Relaxed surfaces of TlAg15Mg8Ge8Se32 (P-4)

Miller indices refer to the conventional cell with roughly a = 12.1 Å, c = 11.7 Å. A slab's termination, or an adsorbate's site, needn't be the most stable one. Unless it was free, the lattice is the bulk crystal's, which may come from another functional.

A (201) slab (30 Ag, 16 Ge, 16 Mg, 64 Se and 2 Tl atoms), relaxed in r2SCAN with the first 48 atoms held:
128
Lattice="12.1117 0 0 0 25.9037 0 0 0 24.4347" pbc="T T F"
Tl 0 4.457 10.43
Ag 6.056 4.467 10.435
Ag 3.038 10.926 10.424
Ag 9.082 10.945 10.425
Ag 0 17.399 10.425
Ag 6.056 17.409 10.43
Ag 3.03 23.888 10.443
Ag 9.074 23.877 10.427
Se 7.429 8.949 10.947
Se 1.309 8.991 10.945
Se 4.386 2.487 10.953
Se 4.427 15.431 10.952
Se 10.423 15.435 10.967
Se 7.413 21.902 10.984
Se 10.244 2.184 11.07
Se 1.365 21.951 11.099
Ag 6.05 0.515 11.748
Ag 3.039 7.083 11.708
Ag 12.013 13.418 11.732
Ag 0.098 0.456 11.752
Ag 6.062 13.448 11.783
Ag 3.008 19.942 11.776
Ag 9.103 19.948 11.766
Ag 9.072 6.991 11.882
Se 7.454 4.988 12.621
Se 4.523 11.39 12.553
Se 10.447 11.434 12.64
Se 1.383 17.952 12.606
Se 7.442 17.977 12.573
Se 4.445 24.424 12.605
Se 10.468 24.448 12.6
Se 1.629 5.095 12.88
Mg 3.092 3.004 13.146
Mg 6.056 9.413 13.051
Mg 0 9.517 13.106
Mg 3.08 16.036 13.057
Mg 9.02 16.004 13.053
Mg 6.056 22.469 13.106
Mg 9.031 3.025 13.17
Mg 0 22.573 13.162
Se 1.868 13.828 13.544
Se 1.689 0.959 13.848
Se 4.699 20.395 13.832
Se 10.747 20.518 13.808
Se 7.684 0.944 13.855
Se 4.683 7.412 13.852
Se 10.803 7.435 13.888
Se 7.726 13.901 13.86
Se 4.412 1.279 7.166
Se 7.193 7.829 7.165
Se 1.21 7.865 7.211
Se 4.286 14.327 7.233
Se 10.33 14.402 7.211
Se 10.314 1.37 7.29
Se 1.291 20.839 7.334
Se 7.308 20.788 7.272
Se 1.843 3.759 8.009
Mg 2.707 6.126 8.226
Mg 8.569 6.09 8.298
Mg 11.733 12.666 8.32
Mg 5.607 25.341 8.3
Se 7.603 3.737 8.443
Se 4.598 10.258 8.412
Se 10.664 10.378 8.374
Mg 5.641 12.574 8.38
Se 1.574 16.702 8.425
Se 7.635 16.753 8.423
Mg 2.604 19.015 8.412
Mg 8.695 19.056 8.411
Se 4.521 23.079 8.422
Mg 11.705 25.54 8.425
Se 10.699 23.209 8.478
Ge 3.121 2.017 8.915
Ge 6.021 8.489 9.031
Ge 12.047 8.581 8.991
Ge 3.016 14.945 9.048
Ge 9.051 14.976 9.033
Ge 8.958 1.906 9.067
Ge 6.016 21.389 9.075
Ge 0.015 21.459 9.141
Se 7.602 0.003 9.708
Se 1.715 0.159 9.69
Se 4.673 6.597 9.745
Se 10.537 6.828 9.682
Se 1.655 13.066 9.749
Se 7.706 13.082 9.746
Se 4.662 19.512 9.79
Se 10.761 19.55 9.783
Ge 3.128 12.01 14.353
Ge 6.072 18.53 14.441
Ge 12.057 18.577 14.393
Ge 6.07 5.559 14.474
Ge 9.125 12.064 14.497
Ge 3.065 24.99 14.462
Ge 9.087 25.003 14.451
Ge 0.082 5.599 14.588
Se 1.788 10.074 14.92
Se 10.821 16.568 14.867
Se 4.791 3.592 15.048
Se 10.848 3.623 14.991
Se 7.782 10.094 14.97
Se 4.758 16.566 14.977
Se 1.747 23.043 15.027
Se 7.785 23.036 14.984
Ag 11.796 1.145 15.405
Ag 8.763 7.645 15.395
Ag 5.726 14.084 15.399
Ag 2.683 20.537 15.369
Ag 8.761 20.557 15.383
Ag 5.746 1.122 15.475
Ag 2.73 7.614 15.494
Ag 12.049 11.297 16
Ag 2.838 17.707 16.033
Ag 8.981 17.726 16.036
Ag 8.985 4.814 16.09
Ag 5.929 11.259 16.104
Ag 5.928 24.207 16.112
Ag 11.992 24.241 16.114
Ag 2.94 4.807 16.174
Tl 0.736 14.586 16.329
Se 3.92 12.652 16.518
Se 10.141 12.748 16.499
Se 0.871 19.126 16.524
Se 6.991 6.195 16.573
Se 6.999 19.115 16.555
Se 3.937 25.597 16.593
Se 9.994 25.625 16.563
Se 0.945 6.201 16.719

A (201) slab (30 Ag, 16 Ge, 16 Mg, 64 Se and 2 Tl atoms), relaxed in r2SCAN with the first 47 atoms held:
128
Lattice="12.1117 0 0 0 25.9037 0 0 0 25.0071" pbc="T T F"
Ag 3.03 3.647 11.114
Ag 9.074 3.636 11.099
Tl 0 10.12 11.101
Ag 6.056 10.13 11.107
Ag 3.038 16.589 11.096
Ag 9.082 16.608 11.097
Ag 0 23.062 11.096
Ag 6.056 23.072 11.101
Se 4.386 8.15 11.624
Se 7.429 14.612 11.618
Se 1.309 14.654 11.617
Se 4.427 21.094 11.623
Se 10.423 21.098 11.639
Se 7.413 1.661 11.655
Se 10.244 7.847 11.742
Se 1.365 1.711 11.77
Ag 0.098 6.119 12.423
Ag 6.05 6.178 12.419
Ag 3.039 12.746 12.379
Ag 12.013 19.082 12.403
Ag 3.008 25.605 12.448
Ag 9.103 25.611 12.438
Ag 6.062 19.111 12.454
Ag 9.072 12.654 12.553
Se 4.523 17.053 13.225
Se 7.442 23.641 13.244
Se 4.445 4.184 13.277
Se 10.468 4.207 13.271
Se 7.454 10.651 13.293
Se 10.447 17.097 13.311
Se 1.383 23.615 13.278
Se 1.629 10.758 13.552
Mg 6.056 15.076 13.723
Mg 3.08 21.7 13.729
Mg 9.02 21.668 13.724
Mg 6.056 2.229 13.778
Mg 0 2.333 13.833
Mg 3.092 8.667 13.817
Mg 9.031 8.688 13.841
Mg 0 15.18 13.778
Se 1.868 19.491 14.216
Se 4.699 0.155 14.504
Se 10.747 0.277 14.48
Se 1.689 6.622 14.52
Se 7.684 6.607 14.526
Se 4.683 13.075 14.524
Se 7.726 19.564 14.532
Se 4.413 6.963 7.825
Se 7.188 13.493 7.833
Se 7.164 0.423 7.941
Se 10.224 7.102 7.897
Se 1.195 13.54 7.871
Se 4.288 19.994 7.9
Se 10.329 20.06 7.877
Se 1.323 0.602 7.975
Ag 8.929 2.069 8.455
Se 1.857 9.456 8.662
Mg 2.707 11.836 8.902
Mg 5.553 5.161 9.05
Mg 8.568 11.786 8.993
Se 10.656 16.039 9.038
Mg 11.731 18.325 8.992
Se 4.506 2.863 9.061
Mg 11.794 5.616 9.059
Se 7.583 9.428 9.108
Se 4.593 15.918 9.075
Mg 5.631 18.237 9.056
Se 1.547 22.33 9.07
Se 7.603 22.363 9.067
Mg 2.555 24.623 9.075
Mg 8.664 24.619 9.14
Se 10.985 3.175 9.248
Ge 3.148 7.739 9.581
Ge 8.935 7.614 9.748
Ge 6.023 14.161 9.705
Ge 12.05 14.257 9.665
Ge 3.021 20.597 9.726
Ge 9.06 20.612 9.713
Ge 0.099 1.181 9.82
Ge 5.907 1.159 9.838
Se 7.613 5.671 10.364
Se 1.764 5.873 10.375
Se 4.675 12.265 10.416
Se 10.549 12.491 10.362
Se 1.655 18.722 10.411
Se 7.702 18.734 10.411
Se 4.625 25.147 10.437
Se 10.753 25.25 10.417
Se 10.826 13.073 14.577
Ge 3.128 17.688 15.032
Ge 3.049 4.733 15.135
Ge 9.043 4.719 15.121
Ge 6.067 11.223 15.145
Ge 11.987 24.175 15.069
Ge 9.121 17.733 15.169
Ge 6.125 24.199 15.183
Ge 0.094 11.245 15.274
Se 7.835 2.714 15.63
Se 1.788 15.741 15.577
Se 7.783 15.75 15.625
Se 4.762 22.222 15.604
Se 10.596 22.388 15.627
Se 1.757 2.778 15.679
Se 4.801 9.241 15.707
Se 10.853 9.269 15.658
Ag 2.691 0.237 16.04
Ag 5.744 6.759 16.143
Ag 11.781 6.784 16.066
Ag 8.768 13.315 16.06
Ag 5.723 19.77 16.081
Ag 8.83 25.89 16.059
Ag 2.723 13.293 16.168
Ag 5.954 3.902 16.717
Ag 8.991 10.473 16.749
Ag 12.061 16.99 16.653
Ag 2.838 23.33 16.694
Ag 11.986 3.967 16.753
Ag 2.965 10.468 16.842
Ag 5.938 16.929 16.759
Tl 0.513 20.492 16.91
Se 3.967 5.301 17.248
Se 9.987 5.353 17.21
Se 6.997 11.85 17.237
Se 3.928 18.304 17.189
Se 10.126 18.398 17.172
Se 7.047 24.653 17.227
Se 0.867 24.759 17.166
Se 0.965 11.84 17.399

A (110) slab (30 Ag, 16 Ge, 16 Mg, 64 Se and 2 Tl atoms), relaxed in r2SCAN with the first 63 atoms held:
128
Lattice="11.4489 0 0 0 17.1286 0 0 0 29.7007" pbc="T T F"
Ge 2.931 6.397 11.44
Ag 2.869 2.159 11.534
Se 7.236 4.091 11.536
Ag 8.53 6.485 11.466
Ge 8.518 10.809 11.518
Se 7.121 12.728 11.451
Ag 8.58 14.978 11.526
Se 7.218 0.18 11.586
Ge 8.584 2.131 11.562
Se 1.497 4.485 11.561
Se 7.2 8.816 11.582
Ag 2.919 10.783 11.605
Se 1.494 13.052 11.585
Ge 2.865 15.006 11.554
Se 1.504 16.957 11.553
Se 4.249 6.462 13.433
Se 9.944 2.131 13.513
Se 9.739 11.037 13.516
Se 4.231 15.03 13.505
Ag 0 0 13.685
Mg 5.724 0 13.685
Mg 0.015 4.2 13.677
Ag 5.716 4.274 13.69
Tl 0 8.564 13.685
Mg 5.724 8.564 13.685
Mg 0.015 12.929 13.693
Ag 5.716 12.854 13.679
Se 4.231 2.099 13.864
Se 9.739 6.092 13.854
Se 4.249 10.667 13.936
Se 9.944 14.997 13.856
Se 1.504 0.172 15.816
Ge 2.865 2.122 15.816
Ag 8.58 2.151 15.844
Se 1.494 4.077 15.784
Ag 2.919 6.346 15.764
Se 7.2 8.313 15.787
Se 1.497 12.644 15.808
Se 7.236 13.038 15.834
Ag 2.869 14.97 15.836
Ge 8.584 14.998 15.807
Se 7.218 16.949 15.784
Se 7.121 4.401 15.918
Ge 8.518 6.32 15.852
Ag 8.53 10.644 15.903
Ge 2.931 10.731 15.929
Se 1.71 8.733 16.157
Se 4.212 2.149 17.776
Se 9.951 6.441 17.764
Se 4.328 10.798 17.848
Se 9.955 15.029 17.762
Mg 11.434 0.008 17.885
Ag 0.011 4.282 17.967
Mg 5.607 4.282 17.967
Ag 5.733 8.57 17.975
Mg 11.434 8.556 18.049
Mg 5.842 12.846 17.967
Ag 11.438 12.846 17.967
Ag 5.733 17.123 17.959
Se 4.328 14.895 18.086
Se 9.951 2.123 18.169
Se 4.212 6.415 18.158
Se 9.955 10.664 18.172
Se 7.021 8.076 6.797
Ge 8.645 6.194 6.859
Se 1.493 12.623 6.916
Se 7.32 16.979 6.93
Se 1.49 4.025 7.008
Se 7.001 4.315 7.08
Se 1.306 8.813 7.192
Se 1.359 0.221 7.318
Se 7.193 13.072 7.32
Ag 8.14 2.17 7.849
Ge 2.458 2.183 7.922
Ag 2.284 6.407 7.908
Ge 2.377 10.745 7.897
Ag 2.303 14.908 7.918
Ge 8.097 15.071 7.89
Ag 8.425 9.708 8.013
Ag 0.14 4.498 9.239
Se 9.804 6.38 9.169
Ag 6.166 8.302 9.213
Se 4.27 10.555 9.207
Ag 0.246 12.831 9.225
Se 10.008 14.964 9.247
Ag 6.025 17.022 9.208
Se 4.322 2.057 9.284
Mg 5.873 4.244 9.31
Mg 11.285 8.395 9.344
Mg 5.633 12.782 9.343
Mg 11.382 0.018 9.497
Se 4.348 6.339 9.544
Se 4.278 14.972 9.631
Se 10.033 2.179 9.68
Se 10.037 10.709 9.662
Se 1.647 8.388 11.219
Se 1.6 16.902 19.855
Se 7.185 4.099 20.049
Se 1.607 12.908 20.029
Ge 2.895 14.91 19.996
Se 7.267 0.109 20.138
Ge 8.549 2.125 20.115
Se 1.486 4.452 20.137
Ge 2.824 6.425 20.119
Se 1.576 8.466 20.086
Se 7.27 8.732 20.108
Ge 8.595 10.711 20.145
Se 7.373 12.772 20.065
Ag 3.081 2.126 20.194
Ag 8.841 6.419 20.23
Ag 8.994 15.042 20.294
Ag 3.24 10.687 20.355
Mg 5.145 0.175 21.596
Ag 5.062 3.884 21.553
Ag 10.965 8.132 21.572
Ag 5.284 12.514 21.573
Mg 11.071 12.991 21.643
Mg 10.868 4.593 21.676
Mg 5.277 8.718 21.731
Se 9.906 2.236 22.028
Se 4.191 6.388 22.01
Se 9.98 10.696 22.019
Se 4.16 14.962 21.954
Tl 0.559 0.057 22.638
Se 10.085 15.042 22.592
Se 3.802 1.951 22.664
Se 9.565 6.396 22.706
Se 4.131 10.616 22.766

A (110) slab (30 Ag, 16 Ge, 16 Mg, 64 Se and 2 Tl atoms), relaxed in r2SCAN with the first 63 atoms held:
128
Lattice="11.4489 0 0 0 17.1286 0 0 0 29.7007" pbc="T T F"
Ge 2.931 6.397 11.44
Ag 2.869 2.159 11.534
Se 7.236 4.091 11.536
Ag 8.53 6.485 11.466
Ge 8.518 10.809 11.518
Se 7.121 12.728 11.451
Ag 8.58 14.978 11.526
Se 7.218 0.18 11.586
Ge 8.584 2.131 11.562
Se 1.497 4.485 11.561
Se 7.2 8.816 11.582
Ag 2.919 10.783 11.605
Se 1.494 13.052 11.585
Ge 2.865 15.006 11.554
Se 1.504 16.957 11.553
Se 4.249 6.462 13.433
Se 9.944 2.131 13.513
Se 9.739 11.037 13.516
Se 4.231 15.03 13.505
Ag 0 0 13.685
Mg 5.724 0 13.685
Mg 0.015 4.2 13.677
Ag 5.716 4.274 13.69
Tl 0 8.564 13.685
Mg 5.724 8.564 13.685
Mg 0.015 12.929 13.693
Ag 5.716 12.854 13.679
Se 4.231 2.099 13.864
Se 9.739 6.092 13.854
Se 4.249 10.667 13.936
Se 9.944 14.997 13.856
Se 1.504 0.172 15.816
Ge 2.865 2.122 15.816
Ag 8.58 2.151 15.844
Se 1.494 4.077 15.784
Ag 2.919 6.346 15.764
Se 7.2 8.313 15.787
Se 1.497 12.644 15.808
Se 7.236 13.038 15.834
Ag 2.869 14.97 15.836
Ge 8.584 14.998 15.807
Se 7.218 16.949 15.784
Se 7.121 4.401 15.918
Ge 8.518 6.32 15.852
Ag 8.53 10.644 15.903
Ge 2.931 10.731 15.929
Se 1.71 8.733 16.157
Se 4.212 2.149 17.776
Se 9.951 6.441 17.764
Se 4.328 10.798 17.848
Se 9.955 15.029 17.762
Mg 11.434 0.008 17.885
Ag 0.011 4.282 17.967
Mg 5.607 4.282 17.967
Ag 5.733 8.57 17.975
Mg 11.434 8.556 18.049
Mg 5.842 12.846 17.967
Ag 11.438 12.846 17.967
Ag 5.733 17.123 17.959
Se 4.328 14.895 18.086
Se 9.951 2.123 18.169
Se 4.212 6.415 18.158
Se 9.955 10.664 18.172
Se 7.008 8.075 6.799
Ge 8.63 6.198 6.873
Se 1.493 12.62 6.915
Se 7.323 16.973 6.93
Se 1.493 4.022 7.007
Se 6.998 4.309 7.078
Se 1.303 8.808 7.19
Se 1.357 0.218 7.317
Se 7.191 13.069 7.32
Ag 8.142 2.166 7.849
Ge 2.46 2.178 7.92
Ag 2.287 6.405 7.905
Ge 2.377 10.739 7.893
Ag 2.299 14.905 7.917
Ge 8.099 15.065 7.894
Ag 8.41 9.711 8.014
Ag 0.142 4.493 9.239
Se 9.803 6.376 9.166
Ag 6.157 8.298 9.219
Se 4.268 10.555 9.206
Ag 0.25 12.821 9.227
Se 10.011 14.958 9.248
Ag 6.027 17.014 9.209
Se 4.323 2.05 9.282
Mg 5.872 4.237 9.312
Mg 11.286 8.394 9.346
Mg 5.631 12.781 9.345
Mg 11.381 0.015 9.498
Se 4.348 6.33 9.544
Se 4.275 14.97 9.628
Se 10.033 2.177 9.679
Se 10.033 10.706 9.657
Se 1.652 8.388 11.214
Se 1.581 16.895 19.875
Se 7.203 4.109 20.038
Se 1.605 12.908 20.031
Ge 2.891 14.915 19.996
Se 7.265 0.113 20.132
Ge 8.554 2.123 20.118
Se 1.494 4.442 20.134
Ge 2.83 6.415 20.124
Se 1.572 8.453 20.092
Se 7.267 8.728 20.111
Ge 8.586 10.714 20.141
Se 7.367 12.773 20.061
Ag 3.083 2.104 20.207
Ag 8.843 6.421 20.23
Ag 3.23 10.68 20.341
Ag 8.996 15.058 20.295
Ag 5.092 3.86 21.543
Mg 5.159 0.171 21.613
Ag 10.942 8.182 21.578
Ag 5.274 12.496 21.56
Mg 11.061 13.001 21.636
Mg 10.868 4.565 21.665
Mg 5.27 8.706 21.729
Se 9.916 2.212 22.018
Se 4.203 6.374 22.009
Se 9.963 10.708 22.022
Se 4.164 14.955 21.951
Se 10.066 15.035 22.599
Tl 0.598 0.022 22.724
Se 3.827 1.954 22.674
Se 9.591 6.388 22.695
Se 4.109 10.605 22.756

A (101) slab (30 Ag, 16 Ge, 16 Mg, 64 Se and 2 Tl atoms), relaxed in r2SCAN with the first 63 atoms held:
128
Lattice="12.1117 0 0 0 16.6664 0 0 0 29.2533" pbc="T T F"
Se 4.427 1.423 11.357
Se 10.423 1.421 11.373
Se 10.728 5.706 11.439
Mg 6.056 11.716 11.412
Ag 12.013 15.933 11.449
Ag 0 3.456 11.49
Ag 6.056 3.464 11.498
Se 4.67 5.681 11.473
Ge 6.05 7.617 11.514
Se 4.683 9.564 11.528
Mg 0 11.797 11.498
Ag 6.062 15.945 11.507
Ge 0.055 7.611 11.611
Se 10.803 9.574 11.569
Se 4.523 13.748 11.576
Se 10.447 13.762 11.672
Se 1.868 15.738 13.297
Mg 3.08 1.32 13.545
Mg 9.02 1.291 13.531
Se 7.413 7.541 13.466
Se 7.589 11.765 13.451
Se 1.665 11.86 13.469
Ge 3.119 13.756 13.49
Ag 3.008 5.43 13.587
Ag 9.103 5.439 13.579
Se 1.365 7.55 13.59
Ag 3.03 9.595 13.591
Ag 9.074 9.59 13.573
Ge 8.992 13.676 13.566
Se 7.726 15.706 13.62
Se 1.383 3.279 13.733
Se 7.442 3.314 13.71
Se 10.244 13.371 15.534
Se 4.386 13.695 15.52
Se 4.657 1.316 15.584
Se 10.483 1.595 15.618
Ge 6.062 3.246 15.646
Ge 12.057 3.343 15.645
Ag 0.098 11.516 15.625
Ag 6.05 11.573 15.64
Se 4.699 5.199 15.679
Se 10.747 5.323 15.696
Mg 6.056 7.396 15.658
Mg 0 7.477 15.744
Tl 0 15.729 15.658
Ag 6.056 15.737 15.666
Se 4.445 9.409 15.811
Se 10.468 9.433 15.814
Se 1.309 3.191 17.602
Se 7.429 3.151 17.59
Ag 3.039 1.139 17.712
Ag 3.038 5.191 17.731
Ag 9.082 5.209 17.738
Se 1.643 7.437 17.7
Se 7.667 7.436 17.676
Ge 3.048 9.356 17.74
Ge 9.063 9.365 17.732
Ag 9.072 0.997 17.847
Se 1.689 11.318 17.772
Se 7.684 11.302 17.773
Mg 3.092 13.48 17.763
Mg 9.031 13.493 17.793
Se 7.454 15.529 17.904
Tl 0.513 7.531 6.687
Se 4.162 5.822 7.1
Se 10.352 5.833 7.059
Se 4.351 10.288 7.117
Se 10.715 14.033 7.134
Se 4.69 14.106 7.066
Se 10.521 10.186 7.201
Se 4.295 1.539 7.473
Se 10.344 1.519 7.469
Ag 5.24 7.966 7.899
Ge 11.551 12.03 7.928
Ge 5.474 12.093 7.896
Ag 5.589 3.929 8.023
Ag 11.672 3.884 7.973
Mg 11.686 16.188 8.147
Mg 5.649 16.225 8.16
Se 7.379 11.907 9.198
Mg 9.251 5.764 9.266
Se 1.327 11.983 9.286
Ag 9.192 13.921 9.315
Ag 3.208 13.965 9.265
Ge 3 1.546 9.426
Ge 9.042 1.575 9.415
Mg 3.151 5.69 9.355
Ag 9.281 9.453 9.397
Ag 3.096 9.58 9.358
Se 1.71 16.162 9.437
Se 1.671 3.491 9.48
Se 7.753 3.553 9.472
Se 7.377 7.651 9.525
Se 7.774 16.182 9.467
Se 1.389 7.611 9.655
Se 1.6 15.517 18.198
Se 10.491 9.49 19.64
Mg 6.033 2.912 19.741
Se 4.442 9.496 19.666
Se 10.833 0.724 19.818
Se 4.715 0.766 19.792
Mg 12.096 2.895 19.786
Ag 0.013 7.456 19.834
Ag 6.082 7.469 19.836
Se 4.718 13.451 19.778
Se 10.748 13.457 19.752
Se 4.616 5.146 19.882
Se 10.663 5.125 19.893
Ge 6.064 15.421 19.877
Ge 0.045 15.368 20.007
Ag 0.475 11.435 20.142
Ag 6.558 11.422 20.17
Ag 8.628 0.756 21.134
Ge 2.657 5.074 21.086
Ge 8.702 5.112 21.092
Ag 2.622 0.524 21.249
Mg 2.593 9.335 21.386
Mg 8.675 9.382 21.396
Ag 2.59 13.145 21.409
Ag 8.642 13.13 21.394
Se 1.719 3.074 21.701
Se 7.692 3.149 21.733
Se 1.638 6.943 21.937
Se 7.707 6.991 21.94
Se 7.25 15.412 21.864
Se 1.102 15.341 22.071
Se 1.377 11.11 22.498
Se 7.447 11.129 22.537
